Relaxed structures from a DFT study of these cases:
- an O vacancy with added N near the interface of amorphous HfO2 on amorphous InGa3Zn2O8
- an O vacancy near the interface of amorphous HfO2 on amorphous InGa3Zn2O8

They can include metastable forms and reference structures, such as a clean host or a free molecule. Learned potentials proposed many of the starting structures, and made any amorphous part.

A periodic cell (Ga30Hf40In10NO159Zn20, charge +1), relaxed in r2SCAN:
260
Lattice="11 0 0 0 11 0 0 0 25.96" pbc="T T T"
O 6.268 8.476 0.009
Ga 0.88 4.848 0.193
O 0.662 1.342 0.375
Ga 1.814 9.37 0.552
O 4.291 0.002 0.654
O 4.524 5.752 0.745
O 0.521 8.078 0.84
O 10.278 5.823 0.93
O 3.443 8.474 0.917
Zn 4.796 1.891 1.007
In 9.769 2.462 1.095
O 7.727 10 1.298
Zn 7.312 0.877 1.707
O 1.837 5.526 1.671
O 7.179 5.868 1.694
Zn 7.093 7.987 1.757
In 9.814 9.834 1.806
O 1.057 10.383 1.93
Ga 1.417 1.305 2.137
O 6.253 2.617 2.127
Zn 5.74 4.576 2.127
Ga 4.509 9.782 2.092
O 3.171 2.037 2.178
Ga 0.508 6.781 2.273
O 9.038 7.797 2.285
O 0.599 3.054 2.364
O 9.357 0.88 2.454
O 8.895 3.729 2.543
Ga 8.89 5.612 2.518
In 3.463 6.78 2.475
Zn 2.64 3.851 2.692
O 5.231 8.081 2.847
O 5.765 0.063 2.968
O 1.702 7.863 3.164
O 4.239 4.919 3.372
O 10.578 5.803 3.548
O 3.342 10.164 3.472
Zn 7.582 2.834 3.638
Zn 4.043 1.004 3.71
Ga 1.501 9.669 3.728
Ga 0.166 4.078 3.888
O 1.163 0.762 4.048
O 10.315 9.652 3.954
O 8.142 6.088 4.24
In 9.05 7.974 4.44
In 10.071 0.801 4.497
O 1.902 4.273 4.542
Ga 6.734 10.654 4.455
Ga 5.445 7.89 4.704
O 7.096 8.89 4.666
O 7.995 0.996 4.895
O 3.445 6.916 4.874
O 10.244 2.959 5.015
O 6.534 3.601 5.009
Ga 3.451 5.072 5.154
O 3.652 1.941 5.278
Ga 7.193 5.204 5.495
O 1.632 9.361 5.6
O 5.854 6.426 5.705
O 5.879 0.214 5.98
In 1.867 1.202 6.007
Zn 5.038 2.909 6.121
Ga 2.748 8.04 6.134
O 4.561 8.707 6.329
O 9.733 7.92 6.391
O 10.783 0.303 6.533
Zn 0.004 9.321 6.667
Ga 7.461 1.118 6.754
Ga 10.405 3.399 6.798
O 4.004 4.516 6.831
O 8.03 5.149 7.147
O 10.671 5.178 7.102
Ga 4.736 10.388 7.114
O 0.988 2.578 7.341
O 3.033 0.042 7.424
Zn 5.648 7.253 7.394
O 6.271 2.327 7.493
O 9.049 2.262 7.47
Ga 9.231 6.535 7.467
O 2.015 7.459 7.722
O 8.292 10.722 7.768
Ga 9.89 0.633 8.2
O 7.371 7.623 8.214
Zn 0.988 5.83 8.254
In 7.632 3.598 8.623
Ga 4.228 4.698 8.729
O 0.377 9.853 8.654
O 5.727 10.367 8.656
Ga 7.436 9.385 8.824
Zn 1.977 2.621 8.889
O 4.499 6.72 8.862
Ga 2.172 10.361 8.902
O 10.255 6.913 9.076
Zn 5.466 1.529 9.165
O 3.869 2.871 9.162
O 6.008 4.699 9.402
Ga 2.811 7.409 9.469
O 2.404 5.489 9.65
O 9.342 4.127 9.716
O 3.386 9.198 9.673
O 7.196 1.983 9.886
O 1.982 0.787 10.013
O 9.821 1.018 10.048
Ga 10.722 8.682 9.966
In 6.255 6.639 10.142
O 8.938 9.184 10.095
Ga 9.495 5.815 10.376
O 6.406 8.803 10.51
O 1.4 3.231 10.641
O 1.267 7.797 10.636
Ga 4.859 9.894 10.676
O 4.914 0.718 10.867
Ga 8.098 1.006 11.033
In 10.446 2.756 11.089
O 8.099 6.654 11.132
In 3.394 2.022 11.247
Zn 1.031 0.177 11.548
Ga 2.047 4.784 11.515
Ga 7.955 8.665 11.635
O 3.747 4.01 11.749
O 10.721 5.325 11.699
O 5.105 6.646 11.922
O 0.026 9.559 11.898
O 7.89 10.575 12.176
O 4.515 9.441 12.438
N 9.888 4.272 12.467
Ga 1.015 8.017 12.541
O 10.822 1.271 12.634
O 7.941 2.049 12.61
Zn 8.012 4.034 12.571
Ga 4.887 5.044 12.672
O 2.053 6.295 12.797
O 2.516 0.899 12.856
Zn 9.778 10.599 13.004
O 1.404 3.762 13.223
Zn 5.65 8.082 13.198
O 6.357 4.205 13.335
O 7.578 8.134 13.338
O 10.575 7.297 13.477
Zn 3.335 10.239 13.622
Hf 0.211 5.371 13.808
Hf 7.177 0.891 14.129
Hf 1.236 1.996 14.106
O 2.016 8.611 14.084
O 4.212 5.174 14.475
Zn 8.857 7.254 14.487
Hf 3.096 6.905 14.719
O 8.773 10.746 14.668
O 5.396 1.92 14.875
O 4.888 7.852 14.989
O 0.547 0.12 15.203
O 10.56 2.565 15.16
O 9.695 5.462 15.152
Hf 5.583 3.917 15.278
O 6.061 10.481 15.275
O 8.044 2.128 15.449
O 1.516 5.725 15.384
O 3.157 10.52 15.518
O 2.497 2.503 15.594
O 7.205 4.886 15.905
Hf 9.795 0.842 15.98
Hf 9.085 3.834 16.096
O 7.995 7.78 16.166
Hf 1.425 9.541 16.164
Hf 4.645 0.604 16.32
Hf 6.197 8.726 16.392
O 2.648 7.645 16.632
O 10.925 7.962 16.681
O 0.114 4.093 17.134
O 5.194 3.994 17.239
Hf 0.911 6.267 17.242
Hf 1.977 3.08 17.371
O 10.152 10.348 17.399
O 6.064 1.192 17.665
O 5.505 7.201 17.652
O 4.843 9.789 17.663
O 9.569 1.91 17.759
Hf 9.135 8.447 17.771
O 3.558 1.776 17.915
O 8.534 4.303 17.93
Hf 6.857 5.597 17.908
O 7.465 9.632 17.901
O 2.118 10.021 17.92
O 2.367 4.944 18.094
Hf 3.691 8.101 18.439
O 1.056 1.692 18.518
O 8.261 6.828 18.749
Hf 5.319 2.775 18.891
Hf 10.194 3.668 19.003
O 10.838 5.751 18.977
O 1.704 7.499 19.017
Hf 10.222 0.461 19.118
Hf 6.58 10.982 19.269
Hf 2.759 0.423 19.355
O 10.189 8.404 19.547
O 6.234 4.655 19.568
O 7.024 2.06 19.832
O 3.9 6.491 19.754
O 4.723 0.921 20.002
Hf 1.871 5.637 20.043
O 3.386 9.442 20.064
O 8.527 10.794 20.059
O 0.822 10.78 20.192
O 0.925 3.83 20.288
O 9.991 2.058 20.399
O 9.035 4.519 20.434
O 4.208 3.45 20.475
Hf 9.513 6.517 20.522
Hf 0.958 8.781 20.568
O 6.237 9.778 20.917
O 2.445 1.543 21.111
Hf 7.596 3.332 21.284
Hf 4.799 5.339 21.268
O 0.467 6.773 21.321
O 8.114 7.718 21.353
Hf 0.639 2.208 21.535
O 2.729 5.606 21.842
Hf 8.194 9.663 21.806
Hf 4.453 9.059 21.884
O 5.348 7.208 22.046
O 10.364 9.437 21.955
Hf 4.253 2.024 22.057
O 6.691 4.96 22.073
O 2.342 8.456 22.123
O 6.258 2.174 22.502
O 4.31 10.972 22.534
O 9.184 5.825 22.604
O 8.741 2.811 22.876
O 4.298 3.989 22.948
Hf 7.275 6.755 23.026
O 0.55 3.455 23.083
Hf 1.682 6.803 23.145
O 0.498 0.928 23.222
O 7.171 8.809 23.447
O 8.758 10.77 23.478
Hf 9.744 4.322 23.803
Hf 10.743 10.152 23.783
O 3.214 1.714 24.01
O 0.394 8.215 24.009
O 4.279 8.922 24.018
Hf 7.13 2.248 24.412
O 0.328 5.79 24.509
O 5.811 6 24.492
O 3.121 6.377 24.46
Hf 3.964 10.857 24.571
O 6.11 0.348 24.692
Hf 1.319 2.18 24.679
Hf 4.178 4.51 24.845
O 8.387 6.832 24.845
O 1.93 10.311 24.944
O 8.083 4.004 24.979
Hf 7.541 9.995 25.14
O 5.466 3.028 25.419
Hf 10.204 7.357 25.413
Hf 4.652 7.479 25.402
O 10.705 3.487 25.492
O 2.357 3.824 25.482
O 9.662 9.462 25.511
Zn 7.254 5.507 25.805
O 8.25 1.333 25.858

A periodic cell (Ga30Hf40In10NO159Zn20, charge +1), relaxed in r2SCAN:
260
Lattice="11 0 0 0 11 0 0 0 25.96" pbc="T T T"
O 6.253 8.464 0.03
Ga 0.845 4.842 0.197
O 0.626 1.338 0.391
Ga 1.795 9.375 0.556
O 4.329 0.025 0.664
O 4.447 5.837 0.666
O 0.441 8.136 0.884
O 3.438 8.504 0.9
Zn 4.841 1.926 1.019
O 10.277 5.844 0.956
In 9.748 2.433 1.095
O 7.742 9.986 1.302
Zn 7.315 0.841 1.724
O 1.833 5.521 1.66
O 7.138 5.782 1.795
Zn 7.066 7.965 1.773
In 9.811 9.8 1.821
O 1.069 10.393 1.954
Ga 1.437 1.307 2.128
Ga 4.516 9.776 2.078
O 3.192 2.043 2.166
O 6.334 2.519 2.219
Ga 0.547 6.79 2.276
O 8.975 7.77 2.334
O 0.623 3.049 2.362
In 3.517 6.748 2.412
O 9.36 0.873 2.501
Ga 8.909 5.646 2.542
O 8.985 3.747 2.587
Zn 5.963 4.418 2.64
Zn 2.624 3.848 2.681
O 5.247 8.073 2.852
O 5.798 0.008 3.001
O 1.775 7.86 3.137
O 4.227 4.893 3.377
O 3.375 10.18 3.478
O 10.617 5.839 3.562
Zn 4.119 1.017 3.667
Zn 7.813 2.722 3.735
Ga 1.557 9.659 3.717
Ga 0.13 4.078 3.851
O 10.321 9.63 3.976
O 1.198 0.776 4.057
O 8.232 6.054 4.33
In 10.132 0.763 4.533
In 9.075 7.957 4.502
Ga 6.774 10.657 4.492
O 1.872 4.262 4.553
Ga 5.468 7.88 4.703
O 7.124 8.892 4.715
O 6.546 3.71 4.823
O 3.497 6.898 4.883
O 8.055 1.011 4.961
O 10.207 2.976 5.018
O 3.75 1.994 5.218
Ga 3.427 5.052 5.15
Ga 7.256 5.203 5.582
O 1.635 9.338 5.583
O 5.938 6.456 5.732
O 5.931 0.256 6.009
In 1.964 1.273 5.957
Zn 5.142 2.942 6.071
Ga 2.782 8.046 6.102
O 4.593 8.72 6.319
O 9.774 7.91 6.465
O 10.862 0.361 6.584
Zn 0.02 9.356 6.676
Ga 7.502 1.119 6.829
Ga 10.488 3.413 6.784
O 4.089 4.523 6.801
Ga 4.771 10.396 7.103
O 1.141 2.705 7.233
O 8 5.142 7.288
O 10.597 5.162 7.268
O 3.069 0.058 7.368
Zn 5.715 7.303 7.399
O 6.377 2.428 7.469
O 9.176 2.352 7.619
Ga 9.16 6.599 7.601
O 2.065 7.48 7.703
O 8.4 10.748 7.764
Zn 1.007 5.898 8.211
O 7.454 7.652 8.237
Ga 9.97 0.684 8.268
O 5.796 10.402 8.62
Ga 4.311 4.691 8.693
O 0.414 9.839 8.663
Zn 2.022 2.58 8.843
In 7.717 3.576 8.795
Ga 7.499 9.441 8.836
Ga 2.218 10.344 8.844
O 4.604 6.717 8.854
O 3.929 2.874 9.133
Zn 5.519 1.56 9.159
O 10.246 6.871 9.203
Ga 2.915 7.429 9.417
O 6.053 4.671 9.498
O 2.484 5.503 9.529
O 3.486 9.216 9.563
O 7.36 1.734 9.738
O 2.015 0.776 9.933
Ga 10.759 8.664 9.974
O 10.041 1.12 10.134
O 8.993 9.278 10.081
In 6.35 6.641 10.172
O 6.46 8.844 10.486
O 1.45 3.186 10.586
O 8.935 4.102 10.58
O 1.379 7.824 10.595
Ga 4.904 9.931 10.635
Ga 9.629 5.859 10.669
O 4.932 0.753 10.838
Ga 8.294 1.038 11.07
Zn 0.706 0.303 11.237
In 3.368 2.011 11.222
O 8.185 6.786 11.207
Ga 2.027 4.89 11.289
In 10.598 2.988 11.465
O 0.099 5.207 11.555
Ga 7.993 8.756 11.632
O 3.623 4.013 11.765
O 5.088 6.661 11.857
O 0.067 9.566 11.858
O 8.019 10.617 12.224
O 4.515 9.427 12.362
Ga 1.084 8.01 12.482
O 7.98 2.064 12.603
Zn 8.01 4.004 12.627
Ga 4.807 5.061 12.601
O 10.768 1.29 12.72
O 2.539 0.824 12.776
O 2.133 6.263 12.788
O 6.277 4.243 13.243
Zn 5.62 8.071 13.16
Zn 9.94 10.468 13.183
O 1.131 3.539 13.26
O 10.549 7.263 13.266
O 7.519 8.252 13.323
Zn 3.337 10.183 13.564
Hf 0.295 5.376 13.727
N 9.443 4.363 13.934
O 2.027 8.567 14.046
Hf 7.262 0.791 14.113
Hf 1.359 1.763 14.119
O 4.168 5.178 14.434
Zn 8.822 7.407 14.399
Hf 3.112 6.891 14.708
O 8.797 10.617 14.741
O 5.542 1.97 14.794
O 9.536 5.57 14.914
O 4.866 7.874 14.953
O 0.477 10.876 15.014
Hf 5.582 3.955 15.196
O 5.991 10.536 15.258
O 8.268 2.015 15.394
O 1.473 5.719 15.354
O 2.808 2.294 15.486
O 3.159 10.482 15.47
O 0.077 2.32 15.674
O 7.219 4.846 15.836
Hf 9.091 3.794 16.013
Hf 9.846 0.743 16.059
O 7.949 7.816 16.115
Hf 1.45 9.459 16.127
Hf 4.503 0.821 16.175
Hf 6.142 8.787 16.392
O 2.634 7.628 16.622
O 10.868 7.907 16.622
O 10.923 4.273 17.034
Hf 1.732 2.982 17.116
O 5.203 3.998 17.182
Hf 0.874 6.254 17.255
O 10.152 10.309 17.45
O 5.891 1.197 17.604
O 5.473 7.17 17.591
Hf 9.078 8.421 17.741
O 9.465 1.857 17.799
O 4.85 9.727 17.787
O 3.402 1.833 17.878
O 8.452 4.26 17.874
Hf 6.809 5.543 17.872
O 7.448 9.659 17.863
O 2.051 10.088 17.854
O 2.217 4.762 18.046
Hf 3.689 8.055 18.441
O 0.932 1.802 18.503
O 8.218 6.808 18.704
Hf 5.187 2.793 18.852
Hf 10.111 3.669 18.982
O 10.793 5.737 18.985
O 1.668 7.449 18.971
Hf 10.064 0.44 19.179
Hf 6.412 10.95 19.206
Hf 2.647 0.468 19.318
O 6.157 4.639 19.547
O 10.147 8.384 19.518
O 3.854 6.432 19.706
O 6.885 2.035 19.788
O 4.59 0.91 19.957
Hf 1.813 5.569 20.019
O 3.239 9.417 20.049
O 0.734 10.784 20.148
O 8.381 10.776 20.059
O 9.875 2.06 20.421
O 0.782 3.852 20.367
O 8.938 4.516 20.385
O 4.124 3.457 20.477
Hf 9.463 6.514 20.504
Hf 0.935 8.768 20.522
O 6.126 9.762 20.9
O 2.342 1.565 21.11
Hf 7.518 3.298 21.243
Hf 4.746 5.335 21.272
O 0.427 6.777 21.287
O 8.036 7.699 21.323
Hf 0.536 2.216 21.555
O 2.669 5.602 21.813
Hf 8.09 9.639 21.79
Hf 4.354 9.069 21.877
O 10.283 9.431 21.919
O 6.646 4.946 22.048
O 5.273 7.21 22.042
Hf 4.165 2.039 22.054
O 2.265 8.464 22.131
O 6.185 2.174 22.485
O 4.229 10.989 22.52
O 9.151 5.821 22.573
O 8.664 2.837 22.874
O 4.247 4.003 22.958
Hf 7.238 6.719 23.023
O 0.472 3.445 23.119
Hf 1.618 6.794 23.122
O 0.432 0.916 23.239
O 7.156 8.76 23.471
O 8.683 10.763 23.451
Hf 10.659 10.135 23.741
Hf 9.664 4.342 23.834
O 3.16 1.728 24.008
O 0.343 8.213 24.009
O 4.246 8.959 23.998
Hf 7.093 2.237 24.393
O 3.09 6.397 24.399
O 0.287 5.79 24.517
O 5.795 5.994 24.483
Hf 3.935 10.881 24.575
O 6.083 0.346 24.665
Hf 1.268 2.176 24.681
Hf 4.137 4.526 24.867
O 8.377 6.711 24.855
O 8.024 3.983 25.013
O 1.923 10.328 24.966
Hf 7.505 9.989 25.144
O 5.437 3.033 25.426
Hf 10.16 7.35 25.417
Hf 4.628 7.491 25.356
O 10.656 3.493 25.512
O 2.315 3.824 25.482
O 9.6 9.439 25.48
O 8.224 1.319 25.852
Zn 7.146 5.455 25.884

A periodic cell (Ga30Hf40In10NO159Zn20, charge +1), relaxed in r2SCAN:
260
Lattice="11 0 0 0 11 0 0 0 25.96" pbc="T T T"
O 6.243 8.463 0.01
Ga 0.846 4.824 0.232
O 0.619 1.343 0.399
Ga 1.798 9.368 0.58
O 4.294 0.009 0.668
O 4.507 5.745 0.754
O 0.483 8.1 0.861
O 3.433 8.478 0.933
Zn 4.79 1.903 1.021
O 10.267 5.824 0.95
In 9.727 2.472 1.106
O 7.712 10.002 1.29
Zn 7.294 0.88 1.712
O 1.833 5.558 1.672
O 7.17 5.886 1.712
Zn 7.086 8.007 1.768
In 9.8 9.849 1.814
O 1.05 10.405 1.943
Ga 1.407 1.341 2.138
O 6.25 2.636 2.142
Ga 4.514 9.805 2.11
O 3.163 2.066 2.171
Zn 5.746 4.587 2.163
O 0.598 3.107 2.345
Ga 0.513 6.81 2.286
O 9.027 7.82 2.309
O 9.332 0.895 2.468
Ga 8.88 5.649 2.549
In 3.466 6.806 2.496
O 8.896 3.763 2.559
Zn 2.647 3.879 2.705
O 5.249 8.118 2.85
O 5.775 0.093 2.986
O 1.704 7.9 3.178
O 4.24 4.945 3.382
O 3.345 10.205 3.481
O 10.577 5.849 3.561
Zn 4.057 1.044 3.711
Zn 7.585 2.872 3.657
Ga 1.495 9.717 3.728
Ga 0.164 4.122 3.873
O 1.162 0.833 4.038
O 10.312 9.701 3.968
O 8.152 6.131 4.276
In 10.079 0.852 4.512
O 1.895 4.343 4.545
In 9.06 8.017 4.47
Ga 6.748 10.732 4.49
Ga 5.478 7.949 4.709
O 7.116 8.967 4.686
O 3.499 6.968 4.849
O 8.011 1.084 4.917
O 10.245 3.027 5.021
O 6.545 3.684 5.007
O 3.669 2.06 5.229
Ga 3.458 5.117 5.158
Ga 7.213 5.262 5.557
O 1.633 9.433 5.59
O 5.909 6.528 5.752
O 5.881 0.336 5.988
In 1.888 1.333 5.984
Zn 5.065 2.972 6.124
Ga 2.78 8.127 6.066
O 4.581 8.795 6.31
O 9.75 7.999 6.419
O 10.835 0.419 6.55
Zn 0.011 9.419 6.674
Ga 7.486 1.231 6.782
Ga 10.426 3.501 6.794
O 4.053 4.602 6.825
Ga 4.735 10.475 7.108
O 7.996 5.245 7.238
O 10.597 5.273 7.182
O 1.052 2.748 7.288
O 3.044 0.173 7.401
Zn 5.708 7.376 7.424
O 9.099 2.385 7.532
O 6.312 2.456 7.507
Ga 9.169 6.676 7.554
O 2.064 7.519 7.64
O 8.363 10.831 7.728
Ga 9.939 0.75 8.232
Zn 1 5.952 8.174
O 7.46 7.73 8.246
O 5.797 10.437 8.599
In 7.695 3.682 8.738
Ga 4.267 4.777 8.721
O 0.389 9.944 8.658
Ga 7.486 9.528 8.805
Zn 1.925 2.705 8.904
O 4.605 6.811 8.899
Ga 2.184 10.485 8.888
Zn 5.509 1.626 9.144
O 3.856 2.962 9.136
O 10.267 7.075 9.127
Ga 2.899 7.522 9.343
O 6.023 4.751 9.487
O 2.455 5.58 9.506
O 3.474 9.31 9.47
O 7.284 1.94 9.822
O 1.94 0.857 10.045
O 9.243 4.296 10.014
Ga 10.737 8.78 9.986
O 9.995 1.175 10.09
O 8.94 9.475 10.118
In 6.396 6.692 10.181
Ga 9.621 5.991 10.53
O 1.437 7.93 10.54
O 6.405 8.883 10.493
O 1.367 3.325 10.637
Ga 4.868 9.981 10.579
O 4.865 0.785 10.749
Ga 8.3 1.226 11.067
Zn 0.484 0.373 11.241
In 3.377 2.11 11.171
O 8.241 6.947 11.215
Ga 1.968 5.016 11.294
In 10.497 3.132 11.457
O 0.045 5.476 11.571
Ga 7.926 8.943 11.608
O 3.563 4.119 11.754
O 0.053 9.575 11.817
O 5.378 6.536 12.011
O 7.641 10.936 12.22
O 8.706 2.535 12.322
O 4.372 9.422 12.288
Ga 1.299 8.118 12.411
Ga 4.888 4.938 12.635
O 0.16 1.414 12.792
O 2.156 6.373 12.76
O 2.982 1.193 13.004
Zn 7.83 4.027 13.058
Zn 5.522 8.144 13.123
O 6.025 3.684 13.32
O 0.985 3.868 13.298
O 7.445 8.521 13.319
O 10.736 7.646 13.475
Zn 3.362 10.365 13.543
Zn 10.184 9.516 13.645
N 8.987 5.4 13.731
Hf 0.131 5.665 13.682
Hf 1.564 2.142 14.003
O 2.236 8.614 14.03
Hf 7.254 0.464 14.17
Zn 8.241 7.081 14.244
O 4.224 5.186 14.412
Hf 3.122 6.828 14.675
O 8.814 10.396 14.736
O 5.607 1.665 14.999
O 9.691 4.933 14.994
O 4.915 7.786 14.953
O 0.339 10.376 15.003
O 8.451 1.856 15.172
Hf 5.162 3.617 15.307
O 1.409 5.802 15.306
O 6.083 10.266 15.299
O 3.076 2.893 15.485
O 3.058 10.652 15.464
O 0.577 1.897 15.76
Hf 9.986 0.58 15.928
O 7.081 4.466 15.887
O 7.927 7.561 16.123
Hf 1.581 9.329 16.114
Hf 8.878 3.539 16.237
Hf 4.675 0.426 16.37
Hf 6.16 8.528 16.441
O 2.682 7.532 16.637
O 10.887 7.83 16.726
O 10.928 4.087 17.035
Hf 1.847 2.9 17.14
Hf 0.868 6.14 17.236
O 5.138 3.921 17.321
O 9.995 10.26 17.452
O 9.542 1.849 17.634
O 4.778 9.647 17.62
O 6.034 1.106 17.708
O 5.441 7.036 17.669
O 3.446 1.637 17.824
Hf 9.088 8.286 17.76
Hf 6.749 5.391 17.904
O 7.395 9.458 17.936
O 2.047 9.989 17.891
O 8.402 4.132 18.034
O 2.211 4.707 18.069
Hf 3.654 7.966 18.487
O 0.981 1.716 18.601
O 8.203 6.677 18.722
Hf 5.21 2.669 18.933
Hf 10.204 3.618 19.012
O 10.799 5.655 18.991
O 1.671 7.383 19.002
Hf 10.15 0.426 19.103
Hf 2.658 0.374 19.343
Hf 6.542 10.886 19.291
O 10.125 8.285 19.536
O 6.177 4.534 19.626
O 3.844 6.332 19.726
O 6.933 1.961 19.869
O 4.619 0.834 19.973
Hf 1.824 5.518 20.047
O 3.33 9.348 20.048
O 8.476 10.725 20.057
O 0.729 10.689 20.156
O 9.897 2.001 20.388
O 0.827 3.784 20.398
O 4.106 3.379 20.502
O 9.012 4.44 20.453
Hf 9.449 6.438 20.525
Hf 0.894 8.687 20.552
O 6.178 9.723 20.936
O 2.358 1.459 21.143
Hf 7.541 3.274 21.271
Hf 4.751 5.264 21.306
O 0.423 6.702 21.315
O 8.046 7.653 21.337
Hf 0.551 2.128 21.554
O 2.679 5.558 21.849
Hf 8.152 9.594 21.81
Hf 4.385 9.015 21.901
O 5.276 7.158 22.031
O 10.314 9.357 21.952
Hf 4.172 1.977 22.09
O 6.651 4.91 22.091
O 2.283 8.41 22.118
O 6.184 2.145 22.508
O 4.257 10.933 22.545
O 9.138 5.791 22.61
O 8.682 2.773 22.886
O 4.246 3.956 22.974
Hf 7.234 6.706 23.034
O 0.496 3.39 23.105
Hf 1.638 6.753 23.152
O 0.448 0.878 23.253
O 7.132 8.761 23.446
O 8.722 10.719 23.462
Hf 9.703 4.287 23.807
Hf 10.699 10.098 23.778
O 3.173 1.683 24.026
O 0.377 8.181 24.027
O 4.237 8.893 24.027
Hf 7.088 2.231 24.409
O 0.289 5.756 24.517
O 5.782 5.981 24.501
O 3.091 6.357 24.465
Hf 3.937 10.829 24.59
O 6.086 0.322 24.682
Hf 1.276 2.156 24.694
O 8.366 6.811 24.848
Hf 4.139 4.495 24.872
O 8.042 3.992 24.982
O 1.914 10.299 24.97
Hf 7.512 9.968 25.136
O 5.432 3.012 25.425
Hf 10.179 7.331 25.43
Hf 4.625 7.46 25.418
O 10.665 3.479 25.506
O 2.319 3.801 25.501
O 9.631 9.44 25.507
Zn 7.231 5.497 25.826
O 8.217 1.332 25.859
